Relaxed surfaces of Sc3PtZn2 (P-3m1)

Miller indices refer to the conventional cell with roughly a = 4.7 Å, c = 5.8 Å. A slab's termination, or an adsorbate's site, needn't be the most stable one. Unless it was free, the lattice is the bulk crystal's, which may come from another functional.

A (11-20) slab with Pt3Sc3 beyond the crystal's formula (12 Pt, 30 Sc and 18 Zn atoms), relaxed in r2SCAN:
60
Lattice="8.0932 0 0 0 11.4607 0 0 0 24.2452" pbc="T T F"
Sc 8.075 0.019 7.39
Sc 2.588 2.144 7.371
Sc 5.371 3.794 7.427
Sc 0.084 5.666 7.36
Sc 2.649 7.666 7.398
Sc 5.459 9.492 7.417
Zn 2.761 10.641 7.432
Zn 5.293 0.921 7.46
Zn 5.38 6.634 7.474
Pt 2.728 4.928 7.733
Pt 8.019 2.843 7.801
Pt 0.006 8.601 7.783
Zn 1.357 0.924 9.679
Zn 6.765 4.846 9.699
Zn 1.324 6.642 9.725
Pt 4.071 8.606 9.678
Zn 6.763 10.553 9.733
Sc 4.044 0.001 9.774
Sc 6.72 1.93 9.848
Pt 4.06 2.787 9.756
Sc 1.355 3.816 9.815
Sc 4.047 5.74 9.805
Sc 6.745 7.657 9.809
Sc 1.384 9.541 9.799
Sc 0 0 12.123
Zn 5.35 0.861 12.111
Sc 2.682 1.943 12.125
Sc 5.391 3.787 12.123
Zn 2.687 4.871 12.121
Sc 0 5.73 12.123
Zn 5.406 6.59 12.124
Sc 2.702 7.674 12.123
Pt 0.016 8.594 12.081
Sc 5.411 9.518 12.12
Zn 2.743 10.599 12.134
Pt 8.077 2.867 12.164
Sc 6.709 1.92 14.446
Sc 1.348 3.803 14.436
Sc 4.046 5.721 14.44
Sc 6.738 7.644 14.431
Sc 1.373 9.531 14.397
Sc 4.049 -0.001 14.471
Zn 1.33 0.908 14.513
Zn 6.769 4.819 14.52
Zn 1.328 6.615 14.546
Pt 4.034 8.674 14.49
Pt 4.022 2.855 14.567
Zn 6.736 10.536 14.566
Pt 0.075 8.618 16.444
Pt 8.088 2.86 16.462
Pt 5.366 6.533 16.512
Zn 5.332 0.82 16.814
Sc 2.634 1.969 16.828
Sc 5.444 3.794 16.847
Zn 2.713 4.827 16.772
Sc 2.722 7.667 16.818
Zn 2.8 10.54 16.786
Sc 8.01 5.795 16.886
Sc 5.505 9.317 16.875
Sc 0.018 11.441 16.856

A (11-20) slab (5 Pt, 15 Sc and 10 Zn atoms), relaxed in r2SCAN:
30
Lattice="5.7303 0 0 0 8.0932 0 0 0 24.2452" pbc="T T F"
Sc 0 0 7.398
Sc 3.738 2.625 7.412
Sc 1.993 5.469 7.412
Zn 0.861 2.781 7.464
Zn 4.87 5.312 7.464
Pt 2.865 0 7.797
Zn 4.829 1.338 9.734
Pt 2.865 4.047 9.671
Zn 0.901 6.755 9.734
Sc 1.926 1.365 9.824
Sc 0 4.047 9.8
Sc 3.804 6.728 9.824
Sc 0 0 12.123
Pt 2.865 0 12.123
Zn 0.836 2.7 12.123
Sc 3.775 2.701 12.123
Sc 1.956 5.393 12.123
Zn 4.894 5.394 12.123
Sc 1.926 1.365 14.422
Sc 0 4.047 14.445
Sc 3.804 6.728 14.422
Zn 4.829 1.338 14.511
Zn 0.901 6.755 14.511
Pt 2.865 4.047 14.575
Pt 2.865 0 16.449
Sc 0 0 16.848
Sc 3.738 2.625 16.833
Zn 0.861 2.781 16.781
Zn 4.87 5.312 16.781
Sc 1.993 5.469 16.833

A (11-20) slab with Pt3Sc3 beyond the crystal's formula (7 Pt, 15 Sc and 8 Zn atoms), relaxed in r2SCAN:
30
Lattice="5.7303 0 0 0 8.0932 0 0 0 24.2452" pbc="T T F"
Sc 0.052 0.074 7.355
Sc 3.689 2.617 7.388
Sc 1.914 5.362 7.426
Zn 4.767 5.377 7.466
Pt 0.777 2.714 7.714
Pt 2.899 8.023 7.786
Zn 4.796 1.324 9.698
Zn 0.893 6.763 9.703
Sc 1.906 1.375 9.787
Sc 5.71 4.041 9.78
Pt 2.91 4.09 9.757
Sc 3.799 6.734 9.835
Sc 0 0 12.123
Pt 2.865 0 12.123
Zn 0.881 2.723 12.124
Sc 3.796 2.686 12.123
Sc 1.934 5.407 12.122
Zn 4.849 5.37 12.121
Sc 1.931 1.359 14.41
Zn 4.837 1.33 14.543
Pt 2.82 4.003 14.488
Sc 0.02 4.052 14.465
Sc 3.824 6.718 14.458
Zn 0.935 6.769 14.547
Pt 2.831 0.07 16.459
Pt 4.954 5.379 16.531
Zn 0.963 2.716 16.78
Sc 3.817 2.732 16.819
Sc 2.042 5.477 16.857
Sc 5.679 8.02 16.89

A (11-20) slab with Pt9Sc9 beyond the crystal's formula (16 Pt, 30 Sc and 14 Zn atoms), relaxed in r2SCAN:
60
Lattice="8.0932 0 0 0 11.4607 0 0 0 24.2452" pbc="T T F"
Sc 8.081 0.019 7.337
Sc 0.085 5.66 7.346
Sc 2.703 1.959 7.395
Sc 5.415 3.688 7.415
Zn 5.377 6.669 7.424
Sc 2.616 7.754 7.394
Sc 5.328 9.632 7.391
Pt 5.438 0.895 7.739
Pt 2.733 4.92 7.704
Pt 2.632 10.635 7.724
Pt 0.009 2.862 7.795
Pt 8.008 8.562 7.766
Zn 1.319 0.927 9.69
Zn 6.77 4.819 9.682
Zn 1.32 6.656 9.695
Pt 4.064 8.542 9.746
Zn 6.756 10.559 9.697
Sc 4.031 0.019 9.78
Sc 6.742 1.928 9.84
Pt 4.072 2.88 9.831
Sc 1.402 3.818 9.799
Sc 4.055 5.734 9.756
Sc 6.709 7.653 9.794
Sc 1.343 9.546 9.784
Sc 0 0 12.123
Zn 5.382 0.885 12.121
Sc 2.692 1.934 12.139
Sc 5.424 3.802 12.141
Zn 2.738 4.833 12.119
Sc 0 5.73 12.123
Zn 5.355 6.628 12.126
Sc 2.669 7.658 12.105
Pt 8.065 8.585 12.088
Sc 5.401 9.527 12.106
Zn 2.711 10.576 12.124
Pt 0.028 2.875 12.158
Sc 6.691 7.643 14.446
Pt 4.021 8.581 14.415
Sc 1.351 9.532 14.406
Zn 1.338 0.902 14.549
Sc 6.751 1.915 14.461
Pt 4.029 2.918 14.5
Sc 1.384 3.808 14.451
Sc 4.038 5.727 14.489
Sc 4.062 11.442 14.465
Zn 6.773 4.804 14.55
Zn 1.323 6.641 14.564
Zn 6.774 10.534 14.556
Pt 8.084 8.599 16.45
Pt 5.461 0.826 16.522
Pt 0.085 2.899 16.479
Pt 5.36 6.541 16.541
Pt 2.655 10.566 16.506
Zn 2.716 4.791 16.821
Sc 2.678 7.773 16.83
Sc 5.39 9.502 16.85
Sc 2.765 1.829 16.854
Sc 5.477 3.707 16.851
Sc 8.008 5.801 16.899
Sc 0.012 11.442 16.908

A (11-20) slab with Sc6Zn6 beyond the crystal's formula (8 Pt, 30 Sc and 22 Zn atoms), relaxed in r2SCAN:
60
Lattice="8.0932 0 0 0 11.4607 0 0 0 24.2452" pbc="T T F"
Sc 8.038 5.837 7.383
Sc 2.619 7.716 7.403
Sc 5.475 9.475 7.403
Sc 0.055 11.354 7.383
Zn 5.438 0.905 7.464
Sc 2.743 1.918 7.455
Zn 0 2.865 7.511
Sc 5.351 3.813 7.455
Zn 2.655 4.826 7.464
Zn 5.295 6.633 7.467
Zn 2.798 10.558 7.467
Pt 0 8.596 7.797
Zn 1.316 0.894 9.731
Pt 4.047 2.865 9.723
Zn 6.778 4.837 9.731
Zn 1.317 6.608 9.722
Pt 4.047 8.596 9.665
Zn 6.776 10.583 9.722
Sc 6.727 1.944 9.81
Sc 1.366 3.786 9.81
Sc 4.034 5.751 9.795
Sc 6.717 7.677 9.845
Sc 1.376 9.514 9.845
Sc 4.059 11.44 9.795
Sc 0 0 12.123
Zn 5.393 0.854 12.107
Sc 2.697 1.939 12.115
Pt 0 2.865 12.072
Sc 5.396 3.791 12.115
Zn 2.701 4.877 12.107
Sc 0 5.73 12.123
Zn 5.393 6.584 12.138
Sc 2.697 7.67 12.13
Sc 5.396 9.521 12.13
Zn 2.701 10.607 12.138
Pt 0 8.596 12.173
Sc 6.717 1.946 14.4
Sc 1.376 3.784 14.4
Sc 6.727 7.675 14.435
Sc 1.366 9.516 14.435
Sc 4.034 0.021 14.451
Zn 1.317 0.878 14.524
Zn 6.776 4.852 14.524
Sc 4.059 5.71 14.451
Zn 1.316 6.624 14.515
Pt 4.047 8.596 14.522
Zn 6.778 10.567 14.515
Pt 4.047 2.865 14.58
Pt 0 2.865 16.448
Zn 0 8.596 16.734
Zn 5.295 0.903 16.778
Sc 2.619 1.985 16.842
Sc 5.475 3.745 16.842
Zn 2.798 4.827 16.778
Zn 5.438 6.635 16.781
Sc 2.743 7.648 16.79
Sc 5.351 9.543 16.79
Zn 2.655 10.556 16.781
Sc 8.038 0.106 16.862
Sc 0.055 5.624 16.862

A (11-20) slab with Pt6Sc6 beyond the crystal's formula (9 Pt, 15 Sc and 6 Zn atoms), relaxed in r2SCAN:
30
Lattice="5.7303 0 0 0 8.0932 0 0 0 24.2452" pbc="T T F"
Sc 0 0 7.332
Sc 3.793 2.711 7.402
Sc 1.938 5.383 7.402
Pt 0.862 2.645 7.715
Pt 4.868 5.449 7.715
Pt 2.865 0 7.777
Zn 4.816 1.32 9.686
Zn 0.915 6.773 9.686
Sc 1.924 1.371 9.8
Sc 0 4.047 9.757
Pt 2.865 4.047 9.814
Sc 3.806 6.722 9.8
Sc 0 0 12.123
Pt 2.865 0 12.123
Zn 0.904 2.723 12.123
Sc 3.806 2.677 12.123
Sc 1.925 5.416 12.123
Zn 4.826 5.371 12.123
Sc 1.924 1.371 14.445
Pt 2.865 4.047 14.431
Sc 3.806 6.722 14.445
Sc 0 4.047 14.488
Zn 4.816 1.32 14.559
Zn 0.915 6.773 14.559
Pt 2.865 0 16.469
Pt 0.862 2.645 16.53
Pt 4.868 5.449 16.53
Sc 3.793 2.711 16.843
Sc 1.938 5.383 16.843
Sc 0 0 16.913

A (11-20) slab with PtSc3 beyond the crystal's formula (10 Pt, 30 Sc and 18 Zn atoms), relaxed in r2SCAN:
58
Lattice="8.0932 0 0 0 11.4607 0 0 0 24.2452" pbc="T T F"
Sc 0.021 0 7.391
Sc 5.568 3.732 7.434
Zn 5.441 6.646 7.45
Sc 5.456 9.486 7.431
Zn 2.806 10.673 7.422
Zn 5.306 0.899 7.47
Sc 2.646 2.078 7.517
Sc 0.038 5.685 7.525
Sc 2.636 7.82 7.464
Pt 0.017 2.852 7.832
Pt 8.073 8.556 7.816
Sc 3.972 5.652 9.61
Zn 1.336 0.918 9.721
Pt 4.104 2.838 9.708
Pt 4.066 8.596 9.706
Zn 6.763 10.545 9.722
Zn 6.707 4.824 9.796
Zn 1.345 6.682 9.759
Sc 1.373 9.566 9.82
Sc 4.047 11.453 9.797
Sc 6.75 1.911 9.861
Sc 1.364 3.835 9.883
Sc 6.721 7.654 9.859
Sc 0 0 12.123
Zn 5.356 0.854 12.104
Sc 2.679 1.949 12.112
Pt 8.055 2.863 12.141
Sc 5.355 3.762 12.135
Sc 0 5.73 12.123
Zn 5.307 6.5 12.067
Sc 2.738 7.699 12.11
Pt 0.038 8.597 12.104
Sc 5.414 9.511 12.133
Zn 2.737 10.607 12.142
Zn 2.786 4.96 12.179
Sc 4.047 0.008 14.448
Sc 6.72 1.895 14.425
Sc 1.372 3.807 14.386
Zn 1.386 6.637 14.449
Sc 6.729 7.625 14.362
Sc 1.343 9.55 14.385
Zn 1.33 0.915 14.523
Pt 4.027 2.865 14.539
Zn 6.749 4.779 14.486
Pt 3.99 8.623 14.537
Zn 6.757 10.543 14.525
Sc 4.122 5.808 14.635
Pt 0.02 2.905 16.429
Pt 8.076 8.609 16.414
Sc 8.055 5.776 16.72
Sc 5.447 9.383 16.728
Zn 5.287 0.788 16.823
Sc 2.637 1.974 16.814
Sc 5.457 3.64 16.781
Zn 2.652 4.815 16.796
Sc 2.525 7.728 16.811
Zn 2.787 10.561 16.775
Sc 8.072 0 16.854

A (11-20) slab with Sc6Zn6 beyond the crystal's formula (3 Pt, 15 Sc and 12 Zn atoms), relaxed in r2SCAN:
30
Lattice="5.7303 0 0 0 8.0932 0 0 0 24.2452" pbc="T T F"
Sc 0 0 7.379
Sc 3.833 2.735 7.441
Sc 1.898 5.359 7.441
Zn 2.865 0 7.548
Zn 0.976 2.641 7.468
Zn 4.755 5.452 7.468
Zn 4.863 1.297 9.718
Pt 2.865 4.047 9.719
Zn 0.868 6.796 9.718
Sc 1.971 1.378 9.845
Sc 0 4.047 9.772
Sc 3.76 6.715 9.845
Sc 0 0 12.123
Pt 2.865 0 12.123
Zn 0.865 2.71 12.123
Sc 3.81 2.699 12.123
Sc 1.92 5.394 12.123
Zn 4.865 5.383 12.123
Sc 1.971 1.378 14.4
Sc 3.76 6.715 14.4
Zn 4.863 1.297 14.527
Sc 0 4.047 14.473
Pt 2.865 4.047 14.526
Zn 0.868 6.796 14.527
Zn 2.865 0 16.698
Zn 0.976 2.641 16.777
Sc 3.833 2.735 16.804
Sc 1.898 5.359 16.804
Zn 4.755 5.452 16.777
Sc 0 0 16.866

A (11-20) slab with PtScZn4 beyond the crystal's formula (5 Pt, 13 Sc and 12 Zn atoms), relaxed in r2SCAN:
30
Lattice="5.7303 0 0 0 8.0932 0 0 0 24.2452" pbc="T T F"
Zn 5.233 4.79 7.009
Sc 5.632 7.757 7.358
Zn 1.031 2.558 7.479
Sc 2.379 5.288 7.549
Zn 3.776 2.537 7.661
Pt 2.785 8.066 7.835
Zn 4.944 1.25 9.599
Sc 5.646 4.063 9.645
Zn 0.992 6.728 9.694
Sc 1.998 1.387 9.82
Sc 3.847 6.733 9.897
Pt 2.745 4.144 9.998
Sc 0 0 12.123
Pt 2.865 0 12.123
Sc 3.874 2.651 12.085
Zn 0.946 2.815 12.065
Zn 4.785 5.278 12.18
Sc 1.856 5.442 12.16
Pt 2.986 3.949 14.247
Sc 1.883 1.36 14.348
Sc 3.732 6.706 14.425
Zn 4.738 1.365 14.552
Sc 0.085 4.03 14.6
Zn 0.786 6.843 14.646
Pt 2.945 0.027 16.41
Zn 1.955 5.556 16.584
Sc 3.351 2.805 16.696
Zn 4.699 5.535 16.766
Sc 0.099 0.336 16.887
Zn 0.498 3.303 17.236
